Relaxed surfaces of SnTi2O6 (P42/mnm)

Miller indices refer to the conventional cell with roughly a = 4.6 Å, c = 9.1 Å. A slab's termination, or an adsorbate's site, needn't be the most stable one. Unless it was free, the lattice is the bulk crystal's, which may come from another functional.

A (103) slab (60 O, 10 Sn and 20 Ti atoms), relaxed in r2SCAN:
90
Lattice="4.6535 0 0 0 16.6721 0 0 0 26.5034" pbc="T T F"
O 3.61 3.373 7.362
O 3.131 6.242 7.411
O 3.37 11.709 7.362
O 3.849 14.578 7.411
O 3.41 0.635 7.493
O 3.57 8.971 7.493
Ti 2.596 2.049 8.196
Sn 4.437 4.929 8.229
Ti 4.384 10.385 8.196
Sn 2.544 13.265 8.229
Ti 2.442 7.65 8.256
Ti 4.538 15.986 8.256
O 1.023 1.027 8.822
O 1.303 9.363 8.822
O 0.818 6.597 8.891
O 1.508 14.933 8.891
O 1.393 3.818 8.954
O 0.934 12.154 8.954
O 3.25 2.31 9.922
O 3.182 7.76 9.936
O 3.73 10.646 9.922
O 3.798 16.096 9.936
O 3.667 5.072 10.088
O 3.313 13.408 10.088
Ti 2.198 3.883 10.615
Ti 0.128 12.219 10.615
Sn 0.098 1.122 10.66
Sn 2.229 9.458 10.66
Ti 4.65 6.623 10.759
Ti 2.33 14.959 10.759
O 1.379 5.455 11.417
O 0.948 13.791 11.417
O 0.962 2.751 11.535
O 0.822 8.226 11.47
O 1.365 11.087 11.535
O 1.505 16.562 11.47
O 3.777 6.727 12.447
O 3.203 15.063 12.447
O 3.791 1.169 12.504
O 3.25 3.872 12.482
O 3.189 9.505 12.504
O 3.73 12.208 12.482
Ti 4.548 2.737 13.229
Ti 2.432 11.073 13.229
Sn 2.327 5.525 13.252
Ti 0.105 8.313 13.274
Sn 0 13.861 13.252
Ti 2.222 16.649 13.274
O 1.464 1.545 13.999
O 1.404 7.178 14.022
O 0.863 9.881 13.999
O 0.923 15.514 14.022
O 0.876 4.323 14.057
O 1.451 12.659 14.057
O 3.832 2.824 15.033
O 3.691 8.3 14.968
O 3.148 11.16 15.033
O 3.289 16.636 14.968
O 3.274 5.595 15.087
O 3.706 13.931 15.087
Ti 0.003 4.427 15.744
Ti 2.323 12.763 15.744
Sn 2.425 1.592 15.844
Sn 4.555 9.928 15.844
Ti 2.455 7.167 15.889
Ti 4.525 15.503 15.889
O 0.986 5.979 16.416
O 1.34 14.315 16.416
O 0.924 0.404 16.582
O 1.471 3.29 16.568
O 1.403 8.74 16.582
O 0.856 11.626 16.568
O 3.26 7.232 17.549
O 3.72 15.568 17.549
O 3.835 4.453 17.613
O 3.145 12.789 17.613
O 3.35 1.688 17.681
O 3.63 10.024 17.681
Ti 2.211 3.4 18.248
Ti 0.115 11.736 18.248
Ti 0.27 0.665 18.308
Sn 0.217 6.121 18.274
Ti 2.057 9.001 18.308
Sn 2.11 14.457 18.274
O 1.083 2.08 19.011
O 1.243 10.416 19.011
O 1.523 4.809 19.092
O 1.043 7.677 19.141
O 0.804 13.145 19.092
O 1.283 16.013 19.141

A (203) slab (72 O, 12 Sn and 24 Ti atoms), relaxed in r2SCAN:
108
Lattice="4.6535 0 0 0 22.9599 0 0 0 25.3185" pbc="T T F"
O 3.492 18.461 7.218
O 3.589 3.372 7.254
O 3.501 11.01 7.367
O 0.572 6.338 7.538
O 0.612 14.052 7.634
O 0.641 21.715 7.605
Sn 4.527 19.931 7.892
Ti 4.613 4.707 7.989
Ti 4.597 12.335 7.953
O 3.341 0.536 8.163
O 3.234 8.288 8.266
O 3.348 15.896 8.326
Sn 2.543 2.263 8.568
Ti 2.572 9.866 8.594
Ti 2.571 17.467 8.618
O 1.399 3.938 8.833
O 1.343 11.572 8.768
O 1.432 19.188 8.82
Ti 0.068 14.927 9.134
Ti 4.628 22.628 9.081
Sn 0.033 7.301 9.263
O 3.735 13.167 9.32
O 3.605 20.899 9.349
O 3.666 5.466 9.363
O 0.954 1.336 9.535
O 1.016 16.623 9.47
O 0.972 9.085 9.588
O 3.336 10.508 10.138
O 3.351 18.227 10.079
O 3.371 2.962 10.258
Ti 2.231 20.022 10.404
Ti 2.315 4.632 10.548
Sn 2.299 12.287 10.467
O 1.416 14.138 10.509
O 1.367 21.654 10.462
O 1.457 6.37 10.553
O 3.8 0.305 10.957
O 3.742 15.52 11.005
O 3.757 7.927 11.076
Ti 0.075 1.89 11.237
Sn 0.091 17.257 11.233
Ti 0.082 9.613 11.315
O 0.974 3.72 11.501
O 0.902 11.349 11.548
O 0.961 19.086 11.54
O 3.252 20.509 12.007
O 3.201 5.296 12.057
Ti 2.342 7.075 12.147
O 3.264 12.991 12.104
Ti 2.414 14.707 12.069
Sn 2.368 22.365 12.124
O 1.441 1.212 12.395
O 1.431 8.763 12.371
O 1.48 16.438 12.445
O 3.768 2.568 12.923
O 3.807 10.302 12.874
O 3.758 17.976 12.947
Sn 0.041 4.375 13.194
Ti 0.088 12.033 13.249
O 0.938 13.749 13.215
Ti 0.015 19.665 13.172
O 0.925 6.231 13.312
O 0.875 21.444 13.261
O 3.301 0.06 13.817
O 3.288 7.654 13.779
O 3.229 15.39 13.771
Ti 2.409 17.127 14.003
Ti 2.402 1.89 14.081
Sn 2.418 9.483 14.086
O 1.43 18.813 14.242
O 1.415 11.22 14.314
O 1.474 3.475 14.361
O 3.743 12.602 14.809
O 3.784 20.37 14.766
Ti 4.642 22.107 14.771
O 3.694 5.086 14.856
Ti 4.558 6.718 14.914
Sn 4.626 14.452 14.852
O 1.045 0.818 15.06
O 1.024 8.513 15.24
O 1.009 16.232 15.18
O 3.299 17.655 15.73
O 3.281 2.444 15.784
O 3.342 10.117 15.849
O 1.278 5.841 15.97
O 1.408 13.573 15.998
O 1.339 21.274 15.956
Sn 2.36 19.439 16.055
Ti 2.301 4.112 16.238
Ti 2.395 11.813 16.185
O 3.759 7.552 16.498
O 3.726 22.802 16.485
O 3.67 15.168 16.551
Ti 0.245 9.273 16.7
Ti 0.245 16.874 16.724
Sn 0.216 1.517 16.751
O 1.021 10.844 16.992
O 0.907 18.451 17.052
O 1.015 3.244 17.155
Ti 2.286 22.033 17.33
Sn 2.2 6.809 17.426
Ti 2.271 14.405 17.366
O 2.968 5.025 17.713
O 2.939 12.687 17.685
O 2.899 20.402 17.781
O 1.174 15.729 17.951
O 1.262 0.408 18.064
O 1.165 8.279 18.101

A (101) slab (36 O, 6 Sn and 12 Ti atoms), relaxed in r2SCAN:
54
Lattice="4.6535 0 0 0 10.2333 0 0 0 26.0844" pbc="T T F"
O 0.578 4.834 7.176
O 1.749 9.951 7.176
O 3.61 1.907 7.345
O 3.371 7.023 7.345
Ti 4.598 3.294 7.878
Ti 2.382 8.411 7.878
Sn 2.417 0.933 8.649
Sn 4.563 6.05 8.649
O 1.344 2.654 8.87
O 0.982 7.771 8.87
O 3.553 4.289 9.055
O 3.427 9.406 9.055
O 0.982 0.213 10.169
O 1.345 5.329 10.169
O 3.323 1.893 10.326
O 3.657 7.01 10.326
Ti 2.374 3.513 10.39
Ti 4.606 8.63 10.39
O 0.944 2.892 11.528
O 1.383 8.009 11.528
Ti 0.179 1.099 11.581
Ti 2.147 6.216 11.581
O 3.183 4.554 11.75
O 3.797 9.67 11.75
O 1.39 0.579 12.937
O 0.937 5.695 12.937
Sn 0 3.885 13.042
Sn 2.327 9.002 13.042
O 3.716 2.075 13.148
O 3.264 7.191 13.148
O 1.471 3.216 14.334
O 0.856 8.333 14.334
Ti 2.506 1.554 14.504
Ti 4.474 6.671 14.504
O 3.709 4.878 14.556
O 3.271 9.994 14.556
Ti 2.28 4.257 15.695
Ti 0.047 9.373 15.695
O 0.997 0.76 15.759
O 1.33 5.877 15.759
O 3.308 2.441 15.915
O 3.672 7.557 15.915
O 1.1 3.481 17.029
O 1.227 8.597 17.029
O 3.671 -0.001 17.214
O 3.309 5.116 17.214
Sn 0.09 1.72 17.436
Sn 2.237 6.837 17.436
Ti 0.055 4.476 18.207
Ti 2.272 9.593 18.207
O 1.283 0.747 18.74
O 1.044 5.863 18.74
O 4.075 2.936 18.908
O 2.905 8.052 18.908

A (102) slab (48 O, 8 Sn and 16 Ti atoms), relaxed in r2SCAN with the first 29 atoms held:
72
Lattice="4.6535 0 0 0 13.0263 0 0 0 28.0485" pbc="T T F"
Ti 2.327 9.097 11.533
O 3.722 4.606 11.604
O 1.396 10.787 11.929
Sn 0 6.377 12.081
O 3.258 1.966 12.234
Ti 2.327 3.657 12.63
O 0.931 8.147 12.559
O 3.779 12.265 12.693
O 1.452 5.339 13.098
Ti 0 0.921 13.161
O 3.258 9.457 13.232
O 0.931 2.612 13.557
Sn 2.327 11.228 13.709
O 3.722 6.817 13.862
O 1.396 12.998 14.187
O 3.201 4.09 14.321
Ti 0 8.508 14.257
O 0.874 10.19 14.726
Ti 2.327 5.772 14.789
O 3.722 1.281 14.86
O 1.396 7.463 15.185
Sn 0 3.052 15.337
O 3.258 11.668 15.49
O 0.931 4.823 15.815
Ti 2.327 0.332 15.885
O 3.779 8.94 15.949
O 1.452 2.014 16.353
Ti 0 10.623 16.417
O 3.258 6.132 16.488
O 3.477 0.684 7.338
O 3.315 10.875 7.817
Ti 4.582 1.965 8.093
O 0.586 3.691 8.069
O 3.651 8.002 8.353
Ti 2.584 12.397 8.365
O 1.31 1.028 8.768
Sn 4.531 9.672 8.914
O 3.247 5.37 9.017
O 0.936 11.445 9.251
Ti 2.55 6.95 9.41
O 3.714 2.552 9.561
Ti 0.03 4.374 9.716
O 1.442 8.728 9.83
O 3.299 12.829 9.992
O 0.921 6.015 10.222
Sn 2.26 1.566 10.518
O 3.699 10.193 10.676
O 1.374 3.34 10.914
Ti 0.088 11.809 11.011
O 3.235 7.453 11.071
O 0.892 0.458 11.493
O 0.945 12.263 16.753
Sn 2.403 7.877 16.984
O 3.672 3.47 17.129
O 1.416 9.648 17.415
Ti 4.528 5.046 17.478
O 3.172 0.69 17.678
O 0.979 6.849 18.002
O 3.775 10.968 18.184
Ti 2.223 2.308 18.303
O 1.261 4.096 18.358
Sn 0.108 12.723 18.532
O 3.359 8.348 18.779
O 0.889 1.384 19.098
Ti 2.146 10.062 19.064
O 3.747 5.689 19.151
Ti 0.207 7.403 19.546
O 1.454 11.62 19.578
O 2.909 2.987 19.92
Sn 2.182 4.81 19.956
O 1.086 8.9 20.061
O 1.152 6.2 20.794
